Relaxed point defects in K3Na2Hf4Au3O12 (C2/m)

Each is one defect in a periodic cell, named by the atoms that it adds and removes. Nearby atoms may have rearranged, and its site needn't be the most stable one. Unless it was free, the lattice is the bulk crystal's, which may come from another functional.

O in place of one Na atom (Au9Hf12K9Na5O37, charge -1), loosely relaxed in r2SCAN:
72
Lattice="8.5739 4.9518 -0.0262 8.5739 -4.9518 -0.0262 -0.0265 0 -12.3416" pbc="T T T"
K 8.549 -1.522 -12.356
K 11.39 -0.003 -12.355
K 8.554 1.514 -12.366
K 2.862 -1.531 -12.332
K 5.662 -0.026 -12.309
K 2.871 1.488 -12.292
O 5.027 1.985 -10.562
O 7.771 -3.109 -10.459
O 4.942 -1.991 -10.482
O 1.476 -0.08 -10.532
O 10.627 1.857 -10.476
O 10.577 -1.847 -10.44
O 7.354 -0.037 -10.426
O 13.079 -0.046 -10.445
O 7.758 3.032 -10.426
Hf 9.542 -3.365 -9.392
Hf 12.408 -1.707 -9.39
Hf 9.554 3.28 -9.362
Hf 6.645 -1.674 -9.321
Hf 6.647 1.61 -9.343
Hf 12.39 1.647 -9.345
Na 15.26 -0.05 -9.001
Na 9.537 -0.06 -8.913
O 3.091 1.241 -8.847
O 8.41 -1.959 -8.252
O 8.44 1.856 -8.259
O 5.593 -3.121 -8.236
O 0.332 -0.022 -8.2
O 6.074 -0.04 -8.199
O 11.766 -0.024 -8.245
O 5.557 3.016 -8.22
O 11.273 2.975 -8.239
O 11.06 -2.705 -7.934
Au 5.704 -3.181 -6.208
Au 8.52 -1.819 -6.222
Au 0.068 -0.019 -6.184
Au 5.711 -0.019 -6.205
Au 11.471 0.005 -6.226
Au 8.567 1.771 -6.234
Au 5.687 3.115 -6.194
Au 11.422 3.151 -6.23
Au 11.352 -3.104 -6.004
O 5.833 -3.092 -4.172
O 8.708 -1.868 -4.171
O 5.431 0 -4.165
O 11.169 -0.027 -4.184
O 16.915 -0.012 -4.214
O 8.698 1.842 -4.189
O 5.821 3.055 -4.154
O 11.549 3.09 -4.179
O 11.533 -3.175 -4.023
Na 7.612 -0.012 -3.395
Na 13.338 -0.009 -3.403
Na 1.89 -0.045 -3.255
Hf 7.619 -3.304 -3.121
Hf 4.76 -1.66 -3.09
Hf 10.47 -1.659 -3.057
Hf 10.48 1.639 -3.118
Hf 7.622 3.283 -3.132
Hf 4.778 1.63 -3.024
O 15.47 -0.012 -2.098
O 9.369 -3.077 -1.967
O 6.537 -1.894 -1.993
O 12.261 -1.873 -1.954
O 4.081 -0.028 -1.963
O 9.772 -0.002 -2.008
O 6.562 1.865 -1.97
O 12.248 1.867 -2.005
O 9.388 3.059 -2.005
K 14.342 -1.472 -0.091
K 17.065 -0.026 -0.102
K 14.306 1.489 -0.077

O in place of one Na atom (Au9Hf12K9Na5O37, charge -3), loosely relaxed in r2SCAN:
72
Lattice="8.5739 4.9518 -0.0262 8.5739 -4.9518 -0.0262 -0.0265 0 -12.3416" pbc="T T T"
K 8.551 -1.523 -12.323
K 11.342 0.001 -12.304
K 8.553 1.524 -12.322
K 2.891 -1.487 -12.239
K 5.635 0.004 -12.194
K 2.886 1.491 -12.243
O 4.845 -2.231 -10.598
O 4.843 2.231 -10.601
O 7.664 -3.058 -10.49
O 10.524 -1.908 -10.489
O 1.469 0 -10.476
O 10.526 1.909 -10.49
O 7.663 3.056 -10.488
O 7.589 -0.001 -10.421
O 12.963 0 -10.386
O 5.18 0.001 -9.604
Hf 9.418 -3.309 -9.375
Hf 12.284 -1.68 -9.356
Hf 12.285 1.679 -9.355
Hf 9.419 3.308 -9.375
Hf 6.467 -1.501 -9.324
Hf 6.468 1.503 -9.323
Na 15.119 0 -9.066
Na 9.276 -0.002 -8.732
O 5.458 -3.01 -8.203
O 11.145 -3.019 -8.227
O 8.324 -2.035 -8.224
O 0.171 0 -8.227
O 11.59 0 -8.228
O 8.326 2.034 -8.223
O 5.458 3.009 -8.204
O 11.146 3.02 -8.227
O 6.778 0 -7.85
Au 17.123 0.001 -6.261
Au 11.366 -3.163 -6.223
Au 5.619 -3.119 -6.193
Au 8.524 -1.882 -6.216
Au 11.39 0.001 -6.214
Au 8.527 1.883 -6.215
Au 5.617 3.119 -6.194
Au 11.364 3.163 -6.223
Au 6.037 0.001 -6.026
O 11.555 -3.091 -4.155
O 8.698 -1.852 -4.153
O 11.171 0.002 -4.161
O 16.897 0.002 -4.213
O 8.699 1.854 -4.152
O 11.555 3.094 -4.155
O 5.81 -3.077 -4.141
O 5.434 0.002 -4.074
O 5.81 3.079 -4.143
Na 13.332 0.001 -3.422
Na 1.897 0.002 -3.338
Na 7.619 0.001 -3.298
Hf 7.614 -3.292 -3.125
Hf 10.473 -1.656 -3.089
Hf 10.473 1.659 -3.087
Hf 7.614 3.295 -3.125
Hf 4.747 -1.648 -3.037
Hf 4.746 1.652 -3.037
O 15.479 0.002 -2.091
O 9.383 -3.085 -1.992
O 6.54 -1.888 -1.97
O 12.233 -1.874 -1.961
O 9.763 0.001 -2.009
O 6.54 1.891 -1.971
O 12.233 1.878 -1.96
O 9.383 3.088 -1.991
O 4.046 0.002 -1.941
K 14.345 -1.426 -0.078
K 17.106 0 -0.096
K 14.343 1.429 -0.079

O in place of one Na atom (Au9Hf12K9Na5O37, charge -2, atomic moments summing to 0.9 μB), loosely relaxed in r2SCAN:
72
Lattice="8.5739 4.9518 -0.0262 8.5739 -4.9518 -0.0262 -0.0265 0 -12.3416" pbc="T T T"
K 2.824 -1.508 -12.307
K 8.518 -1.519 -12.345
K 11.342 0.001 -12.341
K 2.823 1.509 -12.308
K 8.518 1.521 -12.344
K 5.555 0.001 -12.171
O 4.864 -2.103 -10.574
O 4.864 2.104 -10.574
O 7.677 -3.057 -10.466
O 10.537 -1.893 -10.49
O 1.496 0.001 -10.473
O 10.537 1.894 -10.491
O 7.677 3.058 -10.464
O 7.461 0.001 -10.428
O 12.991 0.001 -10.42
Hf 9.455 -3.315 -9.365
Hf 12.308 -1.681 -9.365
Hf 12.307 1.682 -9.364
Hf 9.456 3.316 -9.365
Hf 6.528 -1.568 -9.312
Hf 6.527 1.569 -9.312
O 5.144 0 -9.159
Na 15.151 0.001 -9.061
Na 9.376 0 -8.864
O 5.491 -3.044 -8.22
O 11.161 -2.984 -8.227
O 8.35 -1.989 -8.243
O 0.201 0 -8.221
O 11.635 0 -8.25
O 8.351 1.989 -8.242
O 5.491 3.046 -8.22
O 11.161 2.985 -8.227
O 6.728 0.001 -7.851
Au 8.56 -4.95 -6.228
Au 5.635 -3.14 -6.198
Au 11.374 -3.139 -6.221
Au 8.536 -1.86 -6.222
Au 11.403 0.001 -6.231
Au 8.541 1.862 -6.221
Au 5.634 3.14 -6.198
Au 11.371 3.14 -6.221
Au 6.024 0.002 -6.004
O 5.805 -3.072 -4.151
O 11.551 -3.088 -4.165
O 8.684 -1.857 -4.165
O 11.157 0.001 -4.183
O 16.878 0.001 -4.218
O 8.684 1.858 -4.164
O 5.805 3.074 -4.152
O 11.551 3.09 -4.164
O 5.438 0.001 -4.072
Na 1.889 0.001 -3.372
Na 13.322 0.001 -3.436
Na 7.615 0.001 -3.27
Hf 7.602 -3.294 -3.118
Hf 10.461 -1.653 -3.103
Hf 10.461 1.655 -3.102
Hf 7.603 3.296 -3.118
Hf 4.739 -1.653 -3.037
Hf 4.738 1.655 -3.037
O 15.469 0.001 -2.081
O 9.373 -3.078 -1.995
O 6.527 -1.889 -1.966
O 12.224 -1.872 -1.972
O 4.033 0.001 -1.951
O 9.748 0.001 -2.022
O 6.527 1.892 -1.967
O 12.223 1.874 -1.972
O 9.374 3.08 -1.994
K 14.316 -1.447 -0.068
K 17.089 0 -0.088
K 14.316 1.449 -0.068

O in place of one Hf atom (Au9Hf11K9Na6O37, charge -2), loosely relaxed in r2SCAN:
72
Lattice="8.5739 4.9518 -0.0262 8.5739 -4.9518 -0.0262 -0.0265 0 -12.3416" pbc="T T T"
K 2.839 -1.498 -12.341
K 8.563 1.482 -12.312
K 14.277 -1.478 -12.188
K 11.325 -0.179 -12.187
K 3.046 1.567 -12.125
O 10.106 -1.971 -10.725
O 13.192 0.311 -10.583
O 5.152 1.579 -10.581
O 10.605 1.888 -10.458
O 7.584 -3.181 -10.415
O 4.845 -1.788 -10.421
O 7.446 -0.12 -10.381
O 1.686 0.023 -10.355
O 7.818 3.079 -10.429
Hf 9.385 -3.249 -9.482
Hf 12.426 1.649 -9.454
Hf 6.613 -1.634 -9.302
Na 9.504 -0.114 -9.282
Hf 6.645 1.653 -9.329
Hf 9.533 3.287 -9.256
Na 15.109 -0.058 -9.139
Na 3.82 0.176 -9.13
O 12.037 -1.492 -8.674
O 8.621 1.736 -8.264
O 11.354 3.141 -8.257
O 5.532 -3.111 -8.225
O 11.195 -2.59 -8.221
O 8.378 -1.902 -8.241
O 11.512 -0.12 -8.222
O 0.272 0.003 -8.194
O 5.95 -0.027 -8.2
O 6.003 2.994 -8.087
Au 5.652 -3.196 -6.21
Au 11.445 -2.948 -6.207
Au 8.52 -1.811 -6.22
Au 5.687 0.003 -6.194
Au 11.39 0.007 -6.187
Au 8.649 1.729 -6.225
Au 11.43 3.17 -6.235
Au 8.568 4.937 -6.219
Au 5.863 3.132 -6.135
O 5.797 -3.122 -4.173
O 11.56 -3.083 -4.162
O 8.703 -1.865 -4.18
O 5.417 0.024 -4.164
O 16.872 -0.031 -4.21
O 8.689 1.873 -4.155
O 11.516 3.079 -4.183
O 11.164 0.007 -4.149
O 5.808 3.098 -4.083
Na 7.602 -0.007 -3.453
Na 1.89 0.01 -3.386
Na 13.316 -0.005 -3.335
Hf 7.607 -3.317 -3.15
Hf 10.468 -1.662 -3.058
Hf 4.737 -1.648 -3.118
Hf 10.462 1.647 -3.063
Hf 7.601 3.29 -3.056
Hf 4.749 1.657 -3.021
O 6.529 -1.871 -2.07
O 9.372 -3.096 -2.025
O 12.228 -1.89 -1.96
O 4.056 -0.02 -1.984
O 9.769 -0.012 -1.985
O 15.505 0.014 -2.024
O 12.242 1.897 -2
O 6.529 1.877 -1.931
O 9.379 3.059 -1.948
K 8.4 -1.579 -0.13
K 14.279 1.587 -0.12
K 5.803 -0.07 -0.049
K 0.056 0.019 -0.009

O in place of one Hf atom (Au9Hf11K9Na6O37, charge -4), loosely relaxed in r2SCAN:
72
Lattice="8.5739 4.9518 -0.0262 8.5739 -4.9518 -0.0262 -0.0265 0 -12.3416" pbc="T T T"
K 8.514 -4.918 -12.312
K 2.882 -1.512 -12.287
K 8.549 1.494 -12.297
K 14.182 -1.454 -12.144
K 11.245 -0.164 -12.105
K 3.005 1.508 -12.101
O 5.202 1.421 -10.821
O 13.134 0.424 -10.66
O 10.184 -1.993 -10.639
O 10.551 1.918 -10.471
O 7.75 3.081 -10.471
O 7.559 -3.132 -10.43
O 4.877 -1.712 -10.426
O 7.494 -0.081 -10.4
O 1.601 -0.023 -10.409
Hf 6.63 -1.63 -9.359
Hf 6.589 1.649 -9.419
Hf 12.357 1.652 -9.367
Hf 9.503 -3.284 -9.335
Na 15.042 0.027 -9.284
Hf 9.486 3.299 -9.273
Na 9.635 -0.137 -9.107
Na 3.825 0.2 -9.148
O 13.727 -1.958 -8.916
O 8.56 1.741 -8.282
O 11.301 3.292 -8.295
O 8.637 4.898 -8.272
O 5.558 -3.028 -8.222
O 8.377 -1.877 -8.217
O 5.967 0.042 -8.214
O 11.014 -3.309 -8.106
O 11.605 0.358 -8.111
O 6.285 3.211 -7.924
Au 17.059 -0.029 -6.276
Au 11.394 3.266 -6.269
Au 5.655 -3.165 -6.22
Au 11.332 -3.215 -6.17
Au 8.531 -1.796 -6.21
Au 5.688 0.046 -6.211
Au 11.409 0.111 -6.171
Au 8.622 1.739 -6.246
Au 5.847 3.18 -6.003
O 5.783 -3.148 -4.17
O 8.701 -1.866 -4.159
O 5.407 0.038 -4.159
O 16.863 -0.043 -4.206
O 8.672 1.876 -4.151
O 11.498 3.083 -4.194
O 11.563 -3.064 -4.116
O 11.157 -0.024 -4.117
O 5.751 3.128 -3.985
Na 7.591 -0.008 -3.457
Na 1.88 0.008 -3.4
Na 13.285 0.012 -3.253
Hf 4.725 -1.657 -3.154
Hf 7.603 -3.324 -3.148
Hf 10.452 1.636 -3.074
Hf 10.464 -1.664 -3.04
Hf 4.721 1.647 -2.973
Hf 7.597 3.289 -3.028
O 6.534 -1.871 -2.107
O 9.356 -3.116 -2.015
O 4.046 -0.049 -1.982
O 9.747 -0.003 -1.973
O 15.485 0.014 -2.016
O 12.237 1.892 -2.025
O 12.205 -1.902 -1.903
O 6.538 1.857 -1.925
O 9.376 3.064 -1.95
K 5.905 -0.179 -0.142
K 14.284 1.652 -0.103
K 8.484 -1.616 -0.045

O in place of one Hf atom (Au9Hf11K9Na6O37, charge -6), loosely relaxed in r2SCAN:
72
Lattice="8.5739 4.9518 -0.0262 8.5739 -4.9518 -0.0262 -0.0265 0 -12.3416" pbc="T T T"
K 8.517 -4.911 -12.314
K 2.867 -1.487 -12.284
K 8.536 1.489 -12.295
K 14.165 -1.421 -12.213
K 11.246 -0.188 -12.079
K 2.944 1.498 -12.141
O 5.171 1.465 -10.934
O 10.176 -1.999 -10.631
O 13.109 0.382 -10.62
O 7.688 3.161 -10.57
O 7.513 -3.188 -10.528
O 4.821 -1.755 -10.468
O 7.469 -0.109 -10.505
O 10.556 1.914 -10.51
O 1.592 -0.028 -10.425
Hf 6.557 1.625 -9.507
Hf 9.437 -3.294 -9.357
Hf 6.623 -1.633 -9.399
Hf 12.332 1.662 -9.385
Na 14.996 -0.008 -9.283
Hf 9.431 3.285 -9.331
Na 9.617 -0.179 -9.085
Na 3.761 0.223 -9.117
O 5.086 2.909 -8.872
O 8.492 1.727 -8.547
O 5.881 0.029 -8.403
O 8.295 -1.986 -8.335
O 11.233 3.273 -8.281
O 8.6 4.855 -8.261
O 5.523 -3.009 -8.225
O 10.928 -3.31 -8.074
O 11.609 0.366 -8.09
O 6.242 3.144 -7.944
Au 8.762 -1.047 -6.288
Au 8.595 1.631 -6.319
Au 11.323 3.216 -6.251
Au 5.66 -3.072 -6.219
Au 6.225 0.025 -6.228
Au 8.482 4.854 -6.23
Au 11.246 -3.172 -6.141
Au 11.416 0.119 -6.134
Au 5.886 3.074 -6.002
O 5.823 -3.118 -4.171
O 16.869 -0.052 -4.179
O 11.511 3.072 -4.173
O 11.579 -3.051 -4.098
O 5.405 0.042 -4.062
O 8.754 -1.952 -4.01
O 11.198 -0.008 -4.05
O 8.726 1.939 -3.967
O 5.801 3.102 -3.977
Na 7.652 -0.015 -3.612
Na 1.896 0.004 -3.302
Na 13.331 0.013 -3.295
Hf 7.642 -3.315 -3.105
Hf 4.75 -1.635 -3.14
Hf 10.464 -1.677 -3
Hf 4.744 1.631 -2.95
Hf 10.465 1.646 -3.002
Hf 7.632 3.279 -2.953
O 6.535 -1.892 -2.062
O 15.482 0.018 -1.973
O 12.273 1.913 -1.973
O 9.427 -3.186 -1.911
O 12.234 -1.906 -1.866
O 3.997 -0.043 -1.947
O 9.775 -0.008 -1.914
O 6.536 1.872 -1.871
O 9.431 3.126 -1.829
K 5.87 -0.207 -0.154
K 8.479 -1.629 -0.053
K 14.239 1.612 -0.093

O in place of one Hf atom (Au9Hf11K9Na6O37, charge -3, atomic moments summing to 0.9 μB), loosely relaxed in r2SCAN:
72
Lattice="8.5739 4.9518 -0.0262 8.5739 -4.9518 -0.0262 -0.0265 0 -12.3416" pbc="T T T"
K 8.558 -4.86 -12.341
K 2.887 -1.487 -12.314
K 8.603 1.518 -12.292
K 14.278 -1.419 -12.175
K 11.297 -0.138 -12.139
K 3.079 1.583 -12.093
O 10.053 -1.977 -10.856
O 13.185 0.372 -10.609
O 5.216 1.591 -10.645
O 10.603 1.943 -10.473
O 7.803 3.094 -10.457
O 7.598 -3.138 -10.433
O 4.919 -1.704 -10.441
O 7.515 -0.066 -10.375
O 1.664 0.01 -10.419
Hf 9.499 -3.244 -9.447
Hf 6.67 -1.635 -9.359
Hf 12.395 1.646 -9.372
Hf 6.67 1.662 -9.351
Na 3.934 0.123 -9.278
Hf 9.535 3.333 -9.293
Na 15.044 -0.043 -9.155
Na 9.663 -0.134 -9.125
O 11.296 -2.464 -8.754
O 0.081 -0.03 -8.271
O 8.613 1.791 -8.259
O 11.346 3.299 -8.285
O 5.59 -3.029 -8.224
O 8.438 -1.909 -8.222
O 6.022 -0.009 -8.197
O 11.627 0.373 -8.107
O 5.897 2.977 -8.115
O 2.535 1.241 -7.961
Au 17.06 -0.017 -6.304
Au 11.429 3.289 -6.269
Au 5.677 -3.136 -6.228
Au 8.593 -1.829 -6.221
Au 5.729 0.032 -6.204
Au 11.417 0.141 -6.175
Au 8.663 1.811 -6.24
Au 5.841 3.085 -6.165
Au 2.747 1.577 -6.032
O 5.803 -3.097 -4.189
O 8.73 -1.839 -4.179
O 16.883 -0.005 -4.236
O 5.435 0.065 -4.163
O 8.702 1.907 -4.17
O 11.521 3.128 -4.205
O 11.557 -3.064 -4.073
O 11.164 0 -4.133
O 5.828 3.099 -4.1
Na 7.619 0.022 -3.46
Na 13.324 0.014 -3.362
Na 1.886 0.021 -3.253
Hf 7.62 -3.292 -3.165
Hf 4.746 -1.617 -3.138
Hf 10.481 1.671 -3.085
Hf 7.62 3.325 -3.059
Hf 10.48 -1.629 -3.019
Hf 4.769 1.687 -2.994
O 6.539 -1.843 -2.102
O 9.364 -3.079 -2.022
O 4.083 0.001 -1.976
O 9.764 0.036 -1.984
O 15.506 0.043 -2.049
O 12.253 1.929 -2.032
O 9.403 3.103 -1.974
O 12.255 -1.846 -1.936
O 6.555 1.916 -1.929
K 8.363 -1.535 -0.147
K 5.857 -0.047 -0.063
K 14.281 1.644 -0.102

O in place of one Au atom (Au8Hf12K9Na6O37, charge +1), loosely relaxed in r2SCAN:
72
Lattice="8.5739 4.9518 -0.0262 8.5739 -4.9518 -0.0262 -0.0265 0 -12.3416" pbc="T T T"
K 17.082 -0.01 -12.37
K 5.674 -0.007 -12.321
O 10.663 -1.877 -10.462
O 13.063 -0.002 -10.451
O 7.812 -3.018 -10.437
O 4.937 -1.884 -10.394
O 1.649 -0.005 -10.365
O 7.397 -0.004 -10.353
O 4.941 1.876 -10.391
O 10.651 1.873 -10.445
O 7.813 3.015 -10.423
Hf 9.582 -3.254 -9.393
Hf 12.445 -1.636 -9.368
Hf 12.444 1.63 -9.363
Hf 9.582 3.253 -9.374
Hf 6.699 -1.661 -9.319
Hf 6.701 1.651 -9.317
Na 3.823 -0.001 -8.923
Na 9.554 -0.001 -8.843
O 11.332 -3.002 -8.257
O 5.603 -3.043 -8.177
O 8.467 -1.954 -8.199
O 0.509 0.015 -8.154
O 6.041 -0.006 -8.183
O 11.793 -0.004 -8.203
Na 15.39 -0.004 -8.207
O 8.465 1.951 -8.186
O 5.603 3.031 -8.171
O 11.336 3.003 -8.247
O 8.662 -4.831 -6.777
Au 11.477 -2.93 -6.251
Au 8.558 -2.016 -6.196
Au 5.701 -0.012 -6.185
Au 11.47 0.001 -6.192
Au 8.555 1.976 -6.182
Au 11.472 2.932 -6.245
Au 5.7 -3.019 -6.145
Au 5.703 2.99 -6.144
Na 1.578 -0.003 -4.76
O 11.528 -3.048 -4.234
O 8.662 -1.959 -4.204
O 5.368 -0.013 -4.193
O 11.106 -0.011 -4.204
O 8.655 1.916 -4.191
O 11.521 3.03 -4.232
O 5.795 -3.061 -4.144
O 16.715 -0.016 -4.115
O 5.8 3.027 -4.148
Na 7.572 -0.019 -3.383
Na 13.285 -0.017 -3.358
Hf 10.42 -1.686 -3.081
Hf 10.418 1.659 -3.079
Hf 7.58 -3.374 -3.047
Hf 4.711 -1.644 -3.031
Hf 4.709 1.617 -3.029
Hf 7.584 3.343 -3.043
O 6.456 -1.879 -1.952
O 12.184 -1.904 -1.992
O 9.725 -0.014 -2.046
O 12.185 1.88 -1.993
O 9.31 -3.011 -1.94
O 4.079 -0.013 -1.942
O 15.379 -0.014 -1.929
O 6.452 1.858 -1.948
O 9.312 2.987 -1.936
K 2.795 -1.508 -0.077
K 8.519 -1.481 -0.067
K 11.402 -0.007 -0.065
K 2.794 1.487 -0.082
K 8.523 1.471 -0.051
K 14.266 -1.532 -0.044
K 14.269 1.516 -0.044

O in place of one Au atom (Au8Hf12K9Na6O37, charge -1), loosely relaxed in r2SCAN:
72
Lattice="8.5739 4.9518 -0.0262 8.5739 -4.9518 -0.0262 -0.0265 0 -12.3416" pbc="T T T"
K 14.282 -1.501 -12.36
K 5.627 -0.019 -12.342
K 8.576 1.493 -12.334
O 7.702 -3.133 -10.52
O 4.849 -1.913 -10.458
O 10.609 -1.947 -10.489
O 13.046 -0.026 -10.456
O 10.606 1.903 -10.495
O 1.618 -0.049 -10.425
O 7.29 -0.019 -10.437
O 4.873 1.862 -10.442
O 7.722 3.038 -10.444
Hf 12.342 -1.68 -9.366
Hf 12.355 1.638 -9.388
Hf 9.508 3.28 -9.364
Hf 9.465 -3.291 -9.34
Hf 6.694 -1.691 -9.324
Hf 6.643 1.612 -9.323
Na 3.785 -0.036 -9.034
Na 15.21 -0.03 -9.023
O 5.554 -3.098 -8.269
O 11.274 -3.104 -8.28
O 8.386 -1.971 -8.308
O 11.268 3.037 -8.264
O 0.25 -0.025 -8.239
O 5.971 -0.032 -8.224
O 11.741 -0.025 -8.232
O 8.397 1.886 -8.217
O 5.55 3.045 -8.246
Na 9.449 -0.114 -8.081
Au 11.476 -3.192 -6.262
Au 8.544 4.915 -6.255
Au 5.699 -3.148 -6.241
Au 5.705 -0.002 -6.198
Au 11.596 0.003 -6.187
Au 8.51 1.869 -6.175
Au 5.69 3.163 -6.204
Au 11.409 3.155 -6.231
O 9.083 -2.5 -4.685
O 16.84 -0.049 -4.259
O 5.833 -3.054 -4.212
O 11.623 -3.073 -4.229
O 5.445 0.04 -4.17
O 11.205 0.024 -4.193
O 8.672 1.895 -4.15
O 5.834 3.103 -4.157
O 11.543 3.098 -4.196
O 8.431 -1.396 -3.964
Na 1.89 0.028 -3.456
Na 13.347 0.033 -3.352
Hf 7.647 -3.258 -3.221
Hf 10.436 -1.652 -3.215
Hf 4.769 -1.628 -3.106
Na 7.502 0.2 -3.068
Hf 4.739 1.684 -3.077
Hf 10.465 1.657 -3.099
Hf 7.607 3.342 -3.081
O 9.39 -3.067 -2.057
O 15.492 0.069 -2.078
O 6.497 -1.863 -1.986
O 12.199 -1.861 -2.027
O 4.045 0.019 -2.009
O 9.786 0.043 -2.012
O 12.248 1.896 -2.014
O 9.378 3.084 -1.97
O 6.512 1.923 -1.935
K 8.565 -4.936 -0.07
K 8.571 -1.53 -0.068
K 11.417 -0.033 -0.063
K 2.817 1.507 -0.074
K 14.28 1.522 -0.098
K 2.855 -1.515 -0.049

O in place of one Au atom (Au8Hf12K9Na6O37, charge -3), loosely relaxed in r2SCAN:
72
Lattice="8.5739 4.9518 -0.0262 8.5739 -4.9518 -0.0262 -0.0265 0 -12.3416" pbc="T T T"
K 14.261 -1.519 -12.381
K 2.788 -1.47 -12.265
K 5.637 0.037 -12.294
K 14.301 1.568 -12.345
K 8.632 1.608 -12.105
K 8.448 4.837 -12.093
O 1.848 0.311 -10.584
O 7.778 -2.924 -10.545
O 10.727 -1.688 -10.541
O 10.732 1.699 -10.488
O 4.872 -1.865 -10.402
O 7.284 0.015 -10.409
O 13.192 0.033 -10.399
O 4.942 1.904 -10.427
O 7.78 3.077 -10.065
Hf 9.607 -3.21 -9.511
Hf 12.45 -1.611 -9.378
Hf 12.349 1.667 -9.364
Hf 6.687 -1.66 -9.304
Na 9.667 -0.047 -9.267
Hf 6.648 1.579 -9.18
Na 3.693 0.003 -9.138
Hf 9.207 3.307 -8.547
O 8.948 -4.621 -8.385
Na 15.293 -0.048 -8.352
O 11.318 -2.976 -8.295
O 8.466 -1.766 -8.296
O 5.615 -3.047 -8.177
O 5.837 -0.07 -8.211
O 11.777 0.011 -8.215
O 8.437 1.336 -8.194
O 11.261 3.083 -8.202
O 5.501 2.974 -8.131
O 8.168 3.518 -6.966
Au 11.487 -3.049 -6.264
Au 8.583 -1.699 -6.246
Au 5.66 -0.03 -6.178
Au 11.469 0.021 -6.191
Au 11.489 3.112 -6.175
Au 5.751 -3.098 -6.138
Au 8.554 1.321 -6.09
Au 5.68 3.066 -6.093
Na 9.036 -4.628 -6.018
O 11.617 -3.007 -4.224
O 8.712 -1.894 -4.182
O 11.179 0.031 -4.156
O 11.624 3.002 -4.162
O 5.89 -3.06 -4.101
O 5.474 -0.001 -4.145
O 16.863 0.005 -4.054
O 8.704 1.835 -4.069
O 5.904 3.087 -4.073
Na 13.359 0.007 -3.421
Na 7.628 -0.013 -3.263
Hf 10.493 -1.659 -3.124
Hf 4.777 1.649 -3.063
Hf 7.686 -3.346 -3.01
Hf 4.765 -1.625 -3.012
Hf 10.479 1.691 -3.027
Hf 7.695 3.341 -3.011
O 12.288 -1.839 -2.021
O 9.827 0.001 -1.987
O 9.382 -2.943 -1.909
O 6.538 -1.847 -1.919
O 4.139 0.022 -1.943
O 15.49 0.012 -1.879
O 6.519 1.873 -1.898
O 12.27 1.921 -1.912
O 9.374 2.99 -1.838
K 2.834 1.592 -0.164
K 8.555 -1.368 -0.09
K 11.556 0.031 -0.085

O in place of one Au atom (Au8Hf12K9Na6O37, charge -2, atomic moments summing to 0.9 μB), loosely relaxed in r2SCAN:
72
Lattice="8.5739 4.9518 -0.0262 8.5739 -4.9518 -0.0262 -0.0265 0 -12.3416" pbc="T T T"
K 14.245 -1.519 -12.381
K 2.792 -1.509 -12.258
K 5.654 0.032 -12.304
K 14.294 1.543 -12.342
K 8.595 1.597 -12.191
K 8.49 4.893 -12.204
O 7.8 -2.952 -10.499
O 10.709 -1.785 -10.517
O 4.893 -1.872 -10.397
O 7.311 0.01 -10.414
O 13.102 0.039 -10.42
O 1.719 0.05 -10.355
O 4.934 1.887 -10.411
O 10.63 1.858 -10.342
O 7.769 3.108 -10.178
Hf 9.571 -3.249 -9.408
Hf 12.447 -1.62 -9.369
Hf 6.692 -1.652 -9.303
Na 9.672 -0.065 -9.271
Hf 12.365 1.681 -9.322
Hf 6.696 1.61 -9.225
Na 3.781 0.035 -9.084
Hf 9.409 3.372 -8.887
O 8.889 -4.645 -8.257
O 11.328 -2.987 -8.27
O 8.48 -1.771 -8.266
Na 15.31 -0.055 -8.311
O 8.525 1.438 -8.293
O 5.622 -3.05 -8.178
O 5.925 -0.038 -8.196
O 11.776 0.007 -8.205
O 11.372 3.139 -8.186
O 5.553 2.995 -8.147
O 8.538 3.443 -7.033
Au 11.506 -3.022 -6.243
Au 8.575 -1.685 -6.221
Au 5.69 -0.011 -6.165
Au 11.441 0.026 -6.189
Au 8.576 1.449 -6.22
Au 11.561 3.135 -6.162
Au 5.746 -3.098 -6.137
Au 5.678 3.087 -6.109
Na 0.673 0.228 -5.903
O 11.6 -2.983 -4.213
O 8.686 -1.871 -4.176
O 11.134 0.025 -4.165
O 8.686 1.86 -4.163
O 11.605 3.013 -4.153
O 5.854 -3.05 -4.105
O 5.439 0.006 -4.137
O 16.806 0.013 -4.095
O 5.85 3.083 -4.092
Na 13.322 0.016 -3.421
Na 7.607 0.006 -3.27
Hf 10.462 -1.66 -3.09
Hf 10.451 1.696 -3.054
Hf 7.644 -3.342 -3.028
Hf 4.739 -1.624 -2.998
Hf 4.742 1.643 -3.034
Hf 7.654 3.345 -3.049
O 12.229 -1.876 -1.958
O 9.786 0.012 -1.99
O 9.348 -2.964 -1.911
O 6.51 -1.857 -1.912
O 4.11 0.017 -1.916
O 15.461 0.005 -1.908
O 6.502 1.877 -1.918
O 12.228 1.91 -1.913
O 9.337 2.993 -1.886
K 8.532 -1.402 -0.081
K 11.48 0.033 -0.064
K 2.768 1.498 -0.092
